Relaxed structures from a DFT study of interstitial N at the coincidence interface of Pnma NiSi(010) with two sheets of graphene

They can include metastable forms and reference structures, such as a clean host or a free molecule. Learned potentials proposed many of the starting structures, and made any amorphous part.

A periodic cell (C84NNi65Si65), relaxed in r2SCAN+rVV10 with the first 58 atoms held:
215
Lattice="5.0979 5.5565 0 -10.1958 11.1131 0 0.3987 -1.5391 21.9629" pbc="T T T"
C 0.135 -0.316 16.065
C -0.919 0.656 16.063
C 1.834 1.535 16.065
C -0.594 2.065 16.065
C 0.781 2.507 16.068
C -3.021 2.595 16.069
C -1.647 3.036 16.068
C 3.533 3.387 16.069
C 1.106 3.917 16.067
C -1.322 4.446 16.077
C 2.48 4.359 16.07
C 0.053 4.889 16.073
C -3.749 4.976 16.093
C -2.375 5.417 16.093
C 2.805 5.77 16.07
C -4.802 5.947 16.101
C 0.378 6.3 16.075
C 1.752 6.742 16.068
C -2.049 6.828 16.102
C -0.675 7.27 16.094
C -4.477 7.357 16.11
C -3.103 7.799 16.105
C -6.905 7.886 16.104
C -5.531 8.328 16.111
C -0.35 8.68 16.095
C -7.959 8.858 16.09
C 1.024 9.122 16.084
C -2.778 9.209 16.11
C -5.206 9.739 16.106
C -1.403 9.651 16.106
C -3.831 10.181 16.111
C -7.634 10.268 16.077
C -6.26 10.71 16.086
C -1.078 11.061 16.106
C -8.687 11.239 16.065
C -3.506 11.59 16.111
C -2.132 12.033 16.112
C -5.935 12.12 16.08
C -4.56 12.562 16.097
C -6.988 13.09 16.068
C -4.235 13.972 16.084
C -5.289 14.943 16.072
Si -0.189 -0.457 19.531
Si -2.741 3.088 19.543
Si 2.358 3.109 19.535
Si -5.304 5.098 19.546
Si -0.199 5.089 19.543
Si -2.754 8.647 19.548
Si -7.851 8.66 19.534
Si -5.306 10.656 19.54
Ni 0.627 1.664 19.604
Ni -1.927 6.532 19.612
Ni 3.173 6.527 19.611
Ni -4.482 7.213 19.619
Ni 0.625 7.204 19.621
Ni -7.029 12.102 19.615
Ni -1.935 12.096 19.614
Ni -4.481 12.772 19.607
Si -0.616 1.016 0.845
Si -3.174 4.694 0.84
Si 1.926 4.713 0.846
Si -5.724 6.559 0.836
Si -0.619 6.556 0.846
Si -8.271 10.272 0.84
Si -3.171 10.252 0.835
Si -5.726 12.132 0.831
Ni -2.304 2.509 0.873
Ni 0.248 3.205 0.877
Ni -7.403 8.072 0.869
Ni -2.304 8.061 0.865
Ni 0.245 8.748 0.87
Ni -4.853 8.752 0.867
Ni -7.403 13.634 0.873
Ni -4.851 14.322 0.866
Si 1.198 1.935 2.525
Si -1.353 3.784 2.522
Ni -4.772 5.282 2.512
Ni 0.331 5.292 2.529
Ni -2.22 5.963 2.51
Ni 2.885 5.982 2.518
Si -3.905 7.461 2.5
Si 1.192 7.477 2.522
Si -1.359 9.331 2.518
Si -6.458 9.363 2.501
Ni -9.861 10.866 2.518
Ni -4.767 10.857 2.497
Ni -7.312 11.544 2.514
Ni -2.221 11.524 2.509
Si -3.904 13.038 2.502
Si -6.451 14.918 2.51
Ni -7.408 8.084 4.142
Ni -4.864 8.744 4.14
Ni -4.851 14.331 4.147
Si -0.617 1.018 4.187
Ni -2.307 2.509 4.176
Ni 0.249 3.201 4.184
Si -3.177 4.688 4.172
Si 1.949 4.707 4.182
Si -5.731 6.556 4.163
Si -0.643 6.56 4.177
Ni -2.329 8.057 4.174
Ni 0.229 8.74 4.178
Si -3.187 10.241 4.153
Si -8.266 10.281 4.18
Si -5.706 12.144 4.16
Ni -7.393 13.647 4.172
Ni -4.788 5.259 5.811
Ni 0.33 5.267 5.789
Ni -2.255 5.949 5.835
Si -3.946 7.469 5.842
Si 1.212 7.482 5.845
Si -6.419 9.384 5.79
Ni -9.86 10.879 5.833
Ni -4.762 10.877 5.829
Ni -2.258 11.526 5.774
Ni -7.293 11.576 5.818
Si -3.912 13.082 5.84
Si 1.22 1.959 5.868
Si -1.379 3.78 5.866
Si 3.783 3.784 5.864
Ni 2.885 5.984 5.852
Si -1.388 9.323 5.858
Si -5.843 6.535 7.38
Si -0.619 6.516 7.432
Ni -7.409 8.162 7.361
Ni 0.211 8.727 7.448
Si -3.193 10.2 7.441
Si -0.632 1.041 7.513
Ni 2.821 2.56 7.546
Ni 0.245 3.195 7.518
Si 1.907 4.718 7.514
Ni -2.363 8.014 7.453
Si -8.243 10.306 7.489
Si -5.679 12.171 7.494
Ni -4.816 14.358 7.508
Ni -2.325 2.576 7.555
Si -3.268 4.784 7.619
Ni -4.879 8.706 7.566
Ni 0.397 -0.221 9.04
Ni -5.089 5.226 9.013
Ni 0.368 5.288 9.047
Ni 2.883 6.048 9.028
Si -1.395 3.93 9.126
Ni -2.101 6.121 9.136
Ni -4.608 10.973 9.081
Ni -7.28 11.571 9.056
Si 1.178 1.89 9.155
Si 3.683 4.023 9.17
Si -4.018 7.218 9.159
Si 1.151 7.427 9.173
Si -6.432 9.549 9.173
Si -3.474 13.126 9.316
Si -1.056 8.199 9.443
Ni -6.294 7.376 9.461
Si -2.313 10.959 9.615
Ni -5.614 13.22 9.579
N -1.296 9.714 10.139
C 0.152 -0.3 12.689
C 0.475 1.109 12.691
C -1.952 1.639 12.707
C 1.851 1.552 12.693
C -0.577 2.081 12.699
C 2.174 2.962 12.69
C 3.549 3.405 12.689
C -0.253 3.491 12.712
C 1.122 3.934 12.699
C -1.306 4.463 12.745
C 3.874 4.815 12.691
C 1.445 5.343 12.709
C 2.821 5.786 12.697
C 0.393 6.314 12.748
C 2.094 8.168 12.745
C -8.991 9.841 12.708
C -7.615 10.284 12.722
C -7.293 11.693 12.704
C -5.916 12.134 12.714
C -5.592 13.546 12.696
C -4.215 13.989 12.727
C -2.681 4.02 12.762
C -3.733 4.991 12.801
C -0.981 5.872 12.767
C -3.408 6.401 12.809
C -2.033 6.844 12.801
C -5.834 6.93 12.818
C -4.459 7.373 12.817
C 0.718 7.725 12.772
C -6.887 7.903 12.79
C -1.708 8.254 12.83
C -0.333 8.697 12.823
C -4.134 8.783 12.809
C -2.76 9.225 12.835
C -6.563 9.313 12.761
C -5.187 9.755 12.777
C -0.008 10.106 12.834
C -2.436 10.636 12.836
C -1.059 11.078 12.845
C -4.864 11.164 12.761
C -3.488 11.607 12.796
C -3.164 13.018 12.777
Si 1.609 0.402 21.146
Si -0.93 2.232 21.145
Si -3.486 5.941 21.141
Si 1.615 5.941 21.147
Si -6.04 7.802 21.145
Si -0.936 7.795 21.144
Ni -6.925 9.987 21.148
Si -3.488 11.508 21.142
Si -6.033 13.361 21.145
Ni -4.372 3.76 21.15
Ni 0.728 3.762 21.155
Ni -1.822 4.418 21.158
Ni 3.283 4.428 21.157
Ni -9.47 9.33 21.154
Ni -4.378 9.325 21.152
Ni -1.827 9.98 21.153

A periodic cell (C84NNi65Si65), relaxed in r2SCAN+rVV10 with the first 58 atoms held:
215
Lattice="5.0979 5.5565 0 -10.1958 11.1131 0 0.3987 -1.5391 21.9629" pbc="T T T"
C 0.135 -0.316 16.065
C -0.919 0.656 16.063
C 1.834 1.535 16.065
C -0.594 2.065 16.065
C 0.781 2.507 16.068
C -3.021 2.595 16.069
C -1.647 3.036 16.068
C 3.533 3.387 16.069
C 1.106 3.917 16.067
C -1.322 4.446 16.077
C 2.48 4.359 16.07
C 0.053 4.889 16.073
C -3.749 4.976 16.093
C -2.375 5.417 16.093
C 2.805 5.77 16.07
C -4.802 5.947 16.101
C 0.378 6.3 16.075
C 1.752 6.742 16.068
C -2.049 6.828 16.102
C -0.675 7.27 16.094
C -4.477 7.357 16.11
C -3.103 7.799 16.105
C -6.905 7.886 16.104
C -5.531 8.328 16.111
C -0.35 8.68 16.095
C -7.959 8.858 16.09
C 1.024 9.122 16.084
C -2.778 9.209 16.11
C -5.206 9.739 16.106
C -1.403 9.651 16.106
C -3.831 10.181 16.111
C -7.634 10.268 16.077
C -6.26 10.71 16.086
C -1.078 11.061 16.106
C -8.687 11.239 16.065
C -3.506 11.59 16.111
C -2.132 12.033 16.112
C -5.935 12.12 16.08
C -4.56 12.562 16.097
C -6.988 13.09 16.068
C -4.235 13.972 16.084
C -5.289 14.943 16.072
Si -0.189 -0.457 19.531
Si -2.741 3.088 19.543
Si 2.358 3.109 19.535
Si -5.304 5.098 19.546
Si -0.199 5.089 19.543
Si -2.754 8.647 19.548
Si -7.851 8.66 19.534
Si -5.306 10.656 19.54
Ni 0.627 1.664 19.604
Ni -1.927 6.532 19.612
Ni 3.173 6.527 19.611
Ni -4.482 7.213 19.619
Ni 0.625 7.204 19.621
Ni -7.029 12.102 19.615
Ni -1.935 12.096 19.614
Ni -4.481 12.772 19.607
Si -3.171 4.692 0.84
Si -5.73 6.564 0.836
Si -0.619 6.556 0.848
Si -8.275 10.274 0.849
Si -3.183 10.257 0.839
Si -5.726 12.13 0.839
Si -0.614 1.007 0.855
Ni -2.298 2.506 0.881
Ni 0.251 3.203 0.885
Si 1.931 4.714 0.855
Ni -7.411 8.075 0.881
Ni -2.308 8.063 0.867
Ni 0.247 8.747 0.869
Ni -4.862 8.757 0.871
Ni -7.403 13.635 0.881
Ni -4.854 14.322 0.872
Si 1.196 1.934 2.537
Si -1.347 3.784 2.528
Ni -4.775 5.286 2.504
Ni 0.335 5.289 2.535
Ni -2.224 5.967 2.506
Ni 2.893 5.975 2.539
Si -3.918 7.464 2.501
Si 1.2 7.471 2.519
Si -1.365 9.344 2.505
Si -6.466 9.363 2.518
Ni -9.859 10.862 2.539
Ni -4.777 10.862 2.516
Ni -7.315 11.543 2.524
Ni -2.232 11.532 2.509
Si -3.917 13.046 2.522
Si -6.444 14.909 2.527
Ni -2.333 8.06 4.147
Si -0.611 1.004 4.221
Ni -2.301 2.51 4.182
Ni 0.247 3.193 4.206
Si -3.177 4.693 4.165
Si 1.943 4.698 4.199
Si -5.736 6.562 4.16
Si -0.64 6.57 4.165
Ni -7.418 8.088 4.163
Ni -4.872 8.747 4.157
Ni 0.233 8.751 4.155
Si -3.195 10.243 4.152
Si -8.273 10.294 4.214
Si -5.716 12.135 4.195
Ni -7.396 13.637 4.183
Ni -4.851 14.326 4.191
Ni -4.785 5.266 5.806
Ni 0.315 5.288 5.794
Ni -2.248 5.966 5.816
Si -3.944 7.467 5.839
Si 1.203 7.5 5.833
Si -1.377 9.315 5.815
Si -6.433 9.38 5.816
Ni -2.258 11.522 5.77
Si 1.219 1.95 5.89
Si -1.392 3.79 5.873
Si 3.795 3.77 5.887
Ni 2.869 5.99 5.858
Ni -9.864 10.87 5.906
Ni -4.761 10.866 5.854
Ni -7.296 11.559 5.874
Si -3.917 13.086 5.893
Si -5.867 6.488 7.402
Si -0.619 6.561 7.44
Ni -7.404 8.15 7.404
Ni 0.222 8.764 7.442
Si -3.143 10.181 7.435
Si -0.675 1.073 7.512
Ni 2.822 2.548 7.488
Ni 0.215 3.205 7.521
Si 1.892 4.7 7.479
Ni -2.353 8.027 7.451
Ni -2.358 2.601 7.589
Si -3.227 4.802 7.594
Ni -4.868 8.687 7.564
Si -8.256 10.283 7.567
Si -5.646 12.115 7.571
Ni -4.834 14.305 7.652
Ni -5.041 5.192 9.012
Ni 0.358 5.299 9.018
Ni 2.839 6.012 9.01
Ni 0.335 -0.15 9.055
Ni -2.09 6.145 9.122
Si -3.987 7.248 9.144
Ni -4.505 10.835 9.094
Ni -7.289 11.559 9.102
Si -1.396 3.936 9.171
Si 3.619 3.944 9.228
Si 1.074 7.434 9.201
Si -6.407 9.525 9.178
Si 1.081 1.996 9.263
Si -3.423 12.957 9.308
Si -1.113 8.531 9.397
Ni -6.248 7.325 9.5
Si -2.181 10.788 9.618
N 2.716 2.437 9.72
Ni -5.519 13.112 9.766
C 0.231 -0.326 12.697
C 0.555 1.085 12.701
C 1.929 1.527 12.714
C -1.874 1.614 12.701
C -0.499 2.056 12.702
C -2.927 2.585 12.719
C 2.253 2.937 12.716
C 3.626 3.381 12.709
C -0.174 3.466 12.712
C 1.2 3.908 12.712
C -2.602 3.995 12.728
C -1.227 4.438 12.725
C 3.952 4.789 12.7
C -3.654 4.966 12.747
C 1.524 5.318 12.707
C -0.903 5.846 12.735
C 2.899 5.761 12.699
C 0.472 6.289 12.724
C 0.796 7.699 12.733
C -6.484 9.287 12.747
C -8.912 9.817 12.712
C -7.537 10.259 12.724
C -4.785 11.138 12.745
C -7.215 11.668 12.714
C -5.839 12.109 12.711
C -5.514 13.522 12.696
C -4.137 13.964 12.72
C -3.33 6.375 12.759
C -1.955 6.817 12.753
C -5.756 6.905 12.774
C -4.381 7.347 12.77
C -6.809 7.878 12.762
C -1.631 8.227 12.767
C -0.256 8.67 12.758
C -4.057 8.757 12.769
C -2.684 9.198 12.779
C -5.11 9.729 12.755
C 0.069 10.08 12.761
C -2.358 10.609 12.78
C -0.982 11.053 12.78
C -3.412 11.583 12.77
C -3.086 12.991 12.756
Si -0.928 2.23 21.149
Si -3.487 5.944 21.143
Si 1.619 5.941 21.149
Si -6.044 7.801 21.149
Si -0.938 7.796 21.146
Si -3.49 11.511 21.146
Si -6.033 13.36 21.149
Si 1.609 0.404 21.15
Ni -4.373 3.761 21.151
Ni 0.729 3.762 21.157
Ni -1.822 4.418 21.161
Ni 3.285 4.426 21.161
Ni -9.47 9.331 21.154
Ni -4.382 9.327 21.152
Ni -6.926 9.987 21.156
Ni -1.83 9.982 21.159

A slab (C84NNi65Si65), relaxed in r2SCAN+rVV10 with the first 58 atoms held:
215
Lattice="5.0979 5.5565 0 -10.1958 11.1131 0 0 0 31.92" pbc="T T F"
C -0.594 2.065 9.863
C 0.781 2.507 9.867
C -1.647 3.036 9.866
C 1.106 3.917 9.866
C -1.322 4.446 9.875
C 2.48 4.359 9.868
C 0.053 4.889 9.871
C -3.749 4.976 9.891
C -2.375 5.417 9.891
C 2.805 5.77 9.868
C -4.802 5.947 9.9
C 4.179 6.213 9.862
C 0.378 6.3 9.873
C 1.752 6.742 9.866
C -2.049 6.828 9.9
C -0.675 7.27 9.892
C -4.477 7.357 9.908
C -3.103 7.799 9.903
C -6.905 7.886 9.902
C 2.077 8.152 9.867
C -5.531 8.328 9.909
C -0.35 8.68 9.893
C -7.959 8.858 9.888
C 1.024 9.122 9.882
C -2.778 9.209 9.908
C -5.206 9.739 9.904
C -1.403 9.651 9.904
C -3.831 10.181 9.909
C -7.634 10.268 9.876
C -6.26 10.71 9.884
C -1.078 11.061 9.904
C -8.687 11.239 9.863
C -3.506 11.59 9.909
C -2.132 12.033 9.91
C -5.935 12.12 9.878
C -8.362 12.648 9.864
C -4.56 12.562 9.895
C -6.988 13.09 9.866
C -4.235 13.972 9.882
C -6.663 14.5 9.867
C -5.289 14.943 9.87
C -4.963 16.354 9.863
Si -2.741 3.088 13.341
Si 2.358 3.109 13.333
Si -0.199 5.089 13.341
Si -2.754 8.647 13.346
Si -7.851 8.66 13.332
Si -5.306 10.656 13.338
Si -0.206 10.655 13.345
Si -5.287 16.213 13.329
Ni 0.627 1.664 13.402
Ni -1.927 6.532 13.411
Ni 3.173 6.527 13.409
Ni -4.482 7.213 13.417
Ni 0.625 7.204 13.419
Ni -7.029 12.102 13.413
Ni -1.935 12.096 13.412
Ni -4.481 12.772 13.406
C 0.332 1.094 6.502
C -0.722 2.067 6.502
C 2.031 2.946 6.502
C -0.396 3.475 6.503
C 0.978 3.919 6.502
C -2.824 4.004 6.51
C -1.45 4.448 6.507
C 3.731 4.798 6.502
C -3.877 4.977 6.515
C 1.303 5.327 6.503
C 2.677 5.771 6.502
C -1.124 5.856 6.51
C 0.249 6.3 6.507
C -3.552 6.386 6.517
C -2.178 6.83 6.515
C -5.98 6.915 6.519
C 3.002 7.179 6.503
C -4.606 7.359 6.52
C 0.575 7.709 6.51
C -7.033 7.888 6.517
C -1.853 8.238 6.517
C 1.949 8.153 6.507
C -0.479 8.682 6.515
C -4.28 8.767 6.52
C -2.906 9.211 6.52
C -6.708 9.296 6.515
C -5.334 9.74 6.517
C -0.154 10.09 6.517
C -7.762 10.269 6.51
C -2.581 10.619 6.52
C -5.009 11.148 6.515
C -1.207 11.063 6.52
C -3.635 11.592 6.518
C -7.436 11.678 6.507
C -6.062 12.121 6.51
C -8.49 12.651 6.503
C -3.309 13.001 6.515
C -5.737 13.53 6.507
C -4.363 13.974 6.51
C -6.791 14.503 6.503
C -4.038 15.382 6.507
C -5.091 16.355 6.503
Si -0.93 2.233 14.946
Si -3.488 5.944 14.944
Si -6.043 7.805 14.944
Si -0.935 7.795 14.945
Si -3.491 11.515 14.948
Si -6.032 13.362 14.947
Ni 0.73 3.763 14.958
Ni -1.825 4.419 14.957
Ni 3.283 4.428 14.959
Si 1.616 5.946 14.953
Ni -4.379 9.328 14.953
Ni 0.726 9.319 14.955
Ni -6.926 9.989 14.954
Ni -1.831 9.982 14.954
Si -8.586 11.519 14.951
Ni -4.37 14.889 14.956
Ni 0.648 1.664 16.648
Si -2.776 3.158 16.607
Si 2.332 3.175 16.617
Si -0.224 5.018 16.61
Ni -1.908 6.526 16.629
Ni 3.199 6.529 16.643
Ni -4.463 7.214 16.634
Ni 0.642 7.209 16.644
Si -7.873 8.735 16.613
Si -2.781 8.716 16.6
Si -5.326 10.589 16.607
Si -0.231 10.578 16.605
Ni -6.998 12.099 16.642
Ni -1.906 12.095 16.637
Ni -4.454 12.78 16.643
Si -5.315 16.14 16.619
Si -0.959 2.253 18.292
Ni 0.732 3.755 18.288
Ni -1.826 4.428 18.277
Ni 3.289 4.439 18.303
Si -3.515 5.927 18.275
Si 1.597 5.932 18.29
Si -6.057 7.821 18.284
Si -0.97 7.801 18.281
Ni -4.37 9.32 18.279
Ni 0.723 9.306 18.285
Ni -6.911 10.001 18.292
Ni -1.83 9.987 18.271
Si -8.59 11.507 18.297
Si -3.507 11.503 18.287
Si -6.045 13.373 18.297
Ni -4.358 14.883 18.299
Ni 0.645 1.665 19.941
Si -2.776 3.16 19.95
Si -0.245 5.019 19.944
Ni -1.932 6.515 19.933
Ni -4.464 7.202 19.935
Ni 0.627 7.208 19.925
Si -2.788 8.702 19.929
Si -0.244 10.578 19.936
Ni -1.911 12.103 19.928
Ni -4.448 12.785 19.947
Si 2.336 3.164 19.956
Ni 3.195 6.54 19.954
Si -7.862 8.748 19.974
Si -5.31 10.592 19.957
Ni -6.99 12.107 19.963
Si -5.305 16.153 19.969
Ni 0.723 3.751 21.575
Ni -1.85 4.42 21.626
Ni 3.272 4.458 21.604
Si -3.529 5.938 21.641
Si 1.586 5.956 21.604
Si -6.018 7.829 21.592
Si -0.995 7.755 21.618
Ni -4.356 9.325 21.628
Ni 0.696 9.277 21.57
Ni -6.888 10.031 21.638
Ni -1.857 9.964 21.568
Si -8.567 11.535 21.64
Si -3.495 11.532 21.638
Ni -4.358 14.902 21.633
Si -0.978 2.243 21.652
Si -6.013 13.355 21.661
Ni 0.64 1.667 23.218
Ni 0.594 7.198 23.234
Si -0.357 10.507 23.185
Ni -1.901 12.154 23.182
Si -2.869 3.21 23.321
Si 2.336 3.194 23.253
Si -0.196 4.982 23.272
Ni -1.936 6.466 23.318
Si -2.755 8.649 23.262
Si -7.819 8.729 23.29
Si -5.269 10.618 23.299
Ni -4.415 12.817 23.288
Si -5.363 16.21 23.259
Ni 3.12 6.607 23.357
Ni -4.466 7.155 23.362
Ni -6.98 12.149 23.376
Ni -4.313 14.97 24.747
Ni 0.8 3.71 24.837
Ni 3.263 4.533 24.79
Ni 0.483 9.224 24.797
Ni -1.734 4.41 24.855
Si -3.554 5.698 24.942
Ni -4.175 9.402 24.874
Ni -6.904 10.033 24.851
Si 1.436 5.859 25.01
Si -6.022 7.994 24.997
Si -8.653 11.517 24.999
Si -6.073 13.619 24.955
Si -1.021 2.229 25.053
Si -3.036 11.486 25.131
Si -0.677 7.074 25.235
Ni -0.741 11.353 25.274
Ni -5.194 11.669 25.34
N 0.616 1.824 25.448
Si -1.782 9.287 25.414

A slab (C84NNi65Si65), relaxed in r2SCAN+rVV10 with the first 58 atoms held:
215
Lattice="5.0979 5.5565 0 -10.1958 11.1131 0 0 0 31.92" pbc="T T F"
C -0.594 2.065 9.863
C 0.781 2.507 9.867
C -1.647 3.036 9.866
C 1.106 3.917 9.866
C -1.322 4.446 9.875
C 2.48 4.359 9.868
C 0.053 4.889 9.871
C -3.749 4.976 9.891
C -2.375 5.417 9.891
C 2.805 5.77 9.868
C -4.802 5.947 9.9
C 4.179 6.213 9.862
C 0.378 6.3 9.873
C 1.752 6.742 9.866
C -2.049 6.828 9.9
C -0.675 7.27 9.892
C -4.477 7.357 9.908
C -3.103 7.799 9.903
C -6.905 7.886 9.902
C 2.077 8.152 9.867
C -5.531 8.328 9.909
C -0.35 8.68 9.893
C -7.959 8.858 9.888
C 1.024 9.122 9.882
C -2.778 9.209 9.908
C -5.206 9.739 9.904
C -1.403 9.651 9.904
C -3.831 10.181 9.909
C -7.634 10.268 9.876
C -6.26 10.71 9.884
C -1.078 11.061 9.904
C -8.687 11.239 9.863
C -3.506 11.59 9.909
C -2.132 12.033 9.91
C -5.935 12.12 9.878
C -8.362 12.648 9.864
C -4.56 12.562 9.895
C -6.988 13.09 9.866
C -4.235 13.972 9.882
C -6.663 14.5 9.867
C -5.289 14.943 9.87
C -4.963 16.354 9.863
Si -2.741 3.088 13.341
Si 2.358 3.109 13.333
Si -0.199 5.089 13.341
Si -2.754 8.647 13.346
Si -7.851 8.66 13.332
Si -5.306 10.656 13.338
Si -0.206 10.655 13.345
Si -5.287 16.213 13.329
Ni 0.627 1.664 13.402
Ni -1.927 6.532 13.411
Ni 3.173 6.527 13.409
Ni -4.482 7.213 13.417
Ni 0.625 7.204 13.419
Ni -7.029 12.102 13.413
Ni -1.935 12.096 13.412
Ni -4.481 12.772 13.406
C 0.365 1.079 6.505
C -0.688 2.052 6.505
C 2.064 2.932 6.505
C -0.363 3.461 6.506
C 1.011 3.905 6.505
C -2.791 3.99 6.513
C -1.417 4.434 6.51
C 3.764 4.784 6.505
C -3.844 4.963 6.518
C 1.336 5.313 6.506
C -1.091 5.842 6.513
C 2.71 5.757 6.505
C 0.283 6.286 6.51
C -3.519 6.371 6.521
C -2.145 6.815 6.519
C -5.947 6.901 6.523
C 3.035 7.165 6.506
C -4.573 7.344 6.523
C 0.608 7.694 6.513
C -7 7.873 6.521
C 1.982 8.138 6.51
C -1.82 8.223 6.521
C -0.446 8.667 6.518
C -4.247 8.753 6.523
C -2.873 9.196 6.524
C -6.675 9.282 6.518
C -5.301 9.726 6.521
C -0.12 10.076 6.52
C -7.728 10.255 6.513
C -2.548 10.605 6.523
C -1.174 11.049 6.523
C -4.976 11.134 6.519
C -3.602 11.578 6.521
C -7.403 11.663 6.51
C -6.029 12.107 6.513
C -8.457 12.636 6.506
C -3.276 12.986 6.519
C -5.704 13.515 6.51
C -4.33 13.959 6.513
C -6.758 14.488 6.506
C -4.004 15.368 6.51
C -5.058 16.341 6.506
Si -0.929 2.234 14.946
Si -3.485 5.944 14.945
Si -6.045 7.806 14.944
Si -0.936 7.796 14.945
Si -3.492 11.515 14.947
Si -6.035 13.362 14.948
Ni 0.73 3.764 14.957
Ni -1.822 4.418 14.961
Ni 3.283 4.428 14.96
Si 1.617 5.944 14.951
Ni -4.38 9.33 14.954
Ni 0.728 9.319 14.954
Ni -6.929 9.99 14.956
Ni -1.832 9.983 14.953
Si -8.587 11.523 14.953
Ni -4.372 14.89 14.954
Si -2.767 3.158 16.613
Si 2.326 3.18 16.621
Si -0.221 5.012 16.618
Ni -1.903 6.524 16.632
Ni 3.202 6.53 16.642
Ni -4.461 7.215 16.632
Ni 0.646 7.206 16.637
Si -7.88 8.738 16.614
Si -2.779 8.714 16.598
Si -5.332 10.594 16.605
Si -0.233 10.583 16.596
Ni -7.003 12.103 16.649
Ni -1.909 12.097 16.634
Ni -4.459 12.784 16.64
Si -5.314 16.14 16.62
Ni 0.647 1.665 16.651
Si -0.947 2.243 18.304
Ni 0.738 3.754 18.309
Ni -1.819 4.425 18.294
Ni 3.289 4.44 18.305
Si -3.511 5.923 18.27
Si 1.603 5.934 18.288
Si -6.064 7.823 18.277
Si -0.969 7.801 18.277
Ni -4.374 9.322 18.269
Ni 0.721 9.304 18.263
Ni -6.919 10.005 18.294
Ni -1.83 9.987 18.265
Si -8.6 11.516 18.31
Si -3.51 11.503 18.279
Si -6.05 13.378 18.3
Ni -4.363 14.889 18.306
Si -2.786 3.147 19.933
Ni -1.927 6.519 19.933
Ni -4.473 7.206 19.911
Ni 0.629 7.209 19.916
Si -2.789 8.704 19.92
Si -5.309 10.597 19.946
Si -0.245 10.57 19.925
Ni -1.915 12.097 19.92
Ni -4.451 12.784 19.943
Ni 0.65 1.669 19.979
Si 2.342 3.185 19.985
Si -0.221 5.031 19.957
Ni 3.191 6.536 19.969
Si -7.864 8.734 19.963
Ni -6.993 12.112 19.966
Si -5.317 16.155 19.98
Ni 0.73 3.764 21.614
Ni -1.86 4.434 21.567
Si -3.583 5.929 21.606
Si 1.601 5.985 21.639
Si -6.019 7.811 21.592
Si -0.974 7.769 21.602
Ni -4.357 9.317 21.605
Ni 0.703 9.289 21.576
Ni -6.898 10.016 21.606
Ni -1.849 9.96 21.57
Si -3.487 11.522 21.628
Ni -4.359 14.901 21.626
Si -0.965 2.257 21.655
Ni 3.276 4.463 21.664
Si -8.573 11.538 21.666
Si -6.013 13.367 21.657
Si -0.271 5.045 23.224
Ni -2 6.487 23.19
Ni 0.597 7.22 23.22
Si -0.354 10.452 23.236
Ni -1.89 12.128 23.19
Ni 0.652 1.672 23.349
Si 2.332 3.158 23.309
Si -2.832 3.273 23.329
Si -2.774 8.65 23.258
Si -7.833 8.715 23.269
Si -5.284 10.598 23.261
Ni -6.966 12.117 23.325
Ni -4.414 12.787 23.279
Si -5.316 16.193 23.307
Ni 3.185 6.636 23.37
Ni -4.477 7.136 23.361
Ni 0.759 3.851 24.776
Ni 3.277 4.525 24.786
Ni -4.268 9.366 24.848
Ni -6.859 9.956 24.839
Ni -4.29 14.896 24.797
Si -0.981 2.47 24.913
Ni -1.782 4.622 24.9
Si 1.567 5.961 24.95
Ni 0.536 9.178 24.886
Si -8.559 11.426 24.946
Si -3.682 5.721 25.025
Si -6.048 7.899 24.998
Si -6.107 13.6 24.983
Si -3.108 11.438 25.086
Si -1.17 6.964 25.296
Ni -0.851 11.255 25.326
Ni -5.247 11.65 25.321
N 0.539 7.283 25.443
Si -1.919 9.233 25.462
